Relaxed structures: In0.1875Al0.1875Ga0.625N/GaN on ZnO(0001)

Each layer is strained to the substrate's lattice, and an alloy is one quasirandom cell.

A superlattice of the two layers (Al5Ga38In5N48), relaxed in r2SCAN:
96
Lattice="6.456 0 0 -3.228 5.5911 0 0 0 31.1875" pbc="T T T"
N -0.146 3.7 0.641
N 3.366 3.702 0.642
N 1.609 0.884 0.687
N 4.839 1.053 0.652
Ga 0.009 1.884 1.296
Ga 3.211 1.883 1.288
In 1.609 4.644 1.296
Al -1.617 4.653 1.315
N 3.09 1.908 3.238
N 0.125 1.909 3.255
N -1.617 4.702 3.256
N 1.607 4.557 3.404
Al 1.612 0.945 3.889
Ga 3.234 3.718 3.941
In 4.83 0.973 3.964
Ga -0.015 3.722 3.962
N 1.621 0.936 5.812
N -0.009 3.722 5.945
N 3.233 3.711 5.901
N 4.828 0.937 6.08
Ga -1.636 4.682 6.512
Ga 0.026 1.842 6.551
Ga 3.197 1.868 6.586
Ga 1.634 4.647 6.57
N 0.028 1.753 8.48
N -1.749 4.71 8.451
N 1.745 4.682 8.533
N 3.208 1.908 8.554
Ga 4.852 0.948 9.125
Al 3.254 3.737 9.14
Ga 1.61 0.916 9.179
In -0.03 3.731 9.156
N 3.385 3.707 11.038
N 4.852 1.054 11.091
N 1.619 0.879 11.155
N -0.132 3.704 11.271
Ga 3.225 1.89 11.741
Ga 0.018 1.865 11.799
Al -1.626 4.656 11.818
In 1.655 4.657 11.787
N 0.127 1.89 13.749
N 3.093 1.909 13.708
N -1.632 4.706 13.75
N 1.619 4.556 13.892
Al 1.615 0.94 14.384
Ga -0.016 3.717 14.416
Ga 3.238 3.715 14.443
In 4.829 0.971 14.457
N 1.621 0.928 16.314
N -0.01 3.714 16.389
N 3.241 3.711 16.404
N 4.843 0.93 16.571
Ga 0.027 1.861 17.047
Ga 1.614 4.631 17.038
Ga -1.61 4.664 17.011
Ga 3.207 1.859 17.059
N 0.018 1.862 18.999
N 3.216 1.861 19.007
N 1.616 4.641 18.994
N -1.611 4.661 18.975
Ga 1.616 0.924 19.626
Ga 4.846 0.925 19.589
Ga 0.001 3.724 19.611
Ga 3.233 3.725 19.611
N 1.616 0.925 21.575
N 4.844 0.928 21.552
N -0.001 3.725 21.565
N 3.233 3.726 21.565
Ga -0.002 1.86 22.179
Ga 3.234 1.86 22.178
Ga -1.612 4.654 22.189
Ga 1.616 4.658 22.176
N -0.002 1.862 24.134
N 3.231 1.862 24.133
N -1.613 4.656 24.142
N 1.615 4.659 24.131
Ga 1.615 0.932 24.745
Ga 4.842 0.929 24.754
Ga 0.004 3.726 24.752
Ga 3.225 3.726 24.752
N 1.613 0.934 26.696
N 4.841 0.929 26.712
N 0.004 3.728 26.708
N 3.222 3.728 26.708
Ga 0.003 1.862 27.319
Ga 3.223 1.862 27.321
Ga -1.615 4.663 27.306
Ga 1.613 4.659 27.342
N -1.616 4.669 29.249
N 0.006 1.862 29.272
N 3.217 1.862 29.274
N 1.611 4.661 29.313
Ga 1.61 0.924 29.906
Ga 4.84 0.957 29.894
Ga -0.029 3.722 29.887
Ga 3.252 3.723 29.887

A superlattice of the two layers (Al4Ga40In4N48), relaxed in r2SCAN:
96
Lattice="6.456 0 0 -3.228 5.5911 0 0 0 31.1875" pbc="T T T"
N 3.093 1.897 0.646
N 1.608 4.545 0.636
N 0.126 1.899 0.663
N -1.615 4.701 0.718
Al 1.614 0.947 1.303
In 4.833 0.935 1.323
Ga 0.008 3.722 1.329
Ga 3.214 3.717 1.306
N 1.622 0.942 3.213
N 0.005 3.732 3.317
N 3.22 3.721 3.271
N 4.829 0.936 3.447
Ga 0.024 1.849 3.926
Ga -1.635 4.681 3.884
Ga 3.2 1.875 3.961
Ga 1.635 4.654 3.967
N -1.749 4.708 5.828
N 0.024 1.758 5.858
N 3.21 1.912 5.933
N 1.744 4.686 5.926
Ga 4.851 0.953 6.513
In -0.032 3.734 6.546
Al 3.255 3.739 6.526
Ga 1.608 0.917 6.555
N 3.385 3.708 8.426
N 1.618 0.881 8.538
N 4.852 1.056 8.48
N -0.131 3.706 8.662
Ga 3.224 1.89 9.131
Ga 0.018 1.867 9.189
Al -1.626 4.658 9.208
In 1.656 4.659 9.179
N 0.125 1.89 11.142
N 3.091 1.909 11.101
N -1.633 4.706 11.143
N 1.618 4.557 11.286
Al 1.613 0.941 11.78
Ga -0.017 3.717 11.81
Ga 3.236 3.715 11.838
In 4.827 0.971 11.854
N 1.619 0.928 13.713
N -0.012 3.714 13.788
N 3.24 3.711 13.803
N 4.841 0.931 13.97
Ga 0.025 1.862 14.449
Ga 1.612 4.631 14.44
Ga -1.611 4.664 14.412
Ga 3.205 1.859 14.462
N 0.015 1.861 16.403
N 3.213 1.861 16.411
N 1.614 4.641 16.398
N -1.613 4.66 16.379
Ga 1.613 0.923 17.033
Ga 4.843 0.924 16.997
Ga -0.002 3.724 17.018
Ga 3.23 3.725 17.018
N 1.613 0.925 18.984
N 4.842 0.927 18.963
N -0.003 3.724 18.975
N 3.23 3.724 18.975
Ga -0.003 1.859 19.593
Ga 3.231 1.859 19.592
Ga -1.614 4.653 19.602
Ga 1.613 4.656 19.591
N 3.228 1.861 21.55
N 1.613 4.656 21.549
N -0.002 1.861 21.551
N -1.615 4.655 21.557
Ga 1.613 0.93 22.17
Ga 4.841 0.928 22.17
Ga 0 3.724 22.171
Ga 3.225 3.724 22.171
N 1.612 0.932 24.128
N 4.84 0.93 24.127
N 0 3.725 24.128
N 3.224 3.725 24.128
Ga -0.003 1.861 24.748
Ga 3.227 1.861 24.749
Ga -1.616 4.657 24.742
Ga 1.612 4.659 24.75
N -0.005 1.862 26.706
N 3.228 1.862 26.708
N -1.617 4.658 26.694
N 1.611 4.66 26.711
Ga 1.61 0.926 27.317
Ga 4.84 0.933 27.34
Ga -0.009 3.727 27.32
Ga 3.231 3.729 27.321
N 1.609 0.923 29.266
N 4.841 0.934 29.311
N -0.012 3.731 29.275
N 3.235 3.733 29.275
Ga 0.018 1.875 29.902
Ga 3.204 1.873 29.893
Ga 1.61 4.639 29.887
Ga -1.615 4.663 29.926
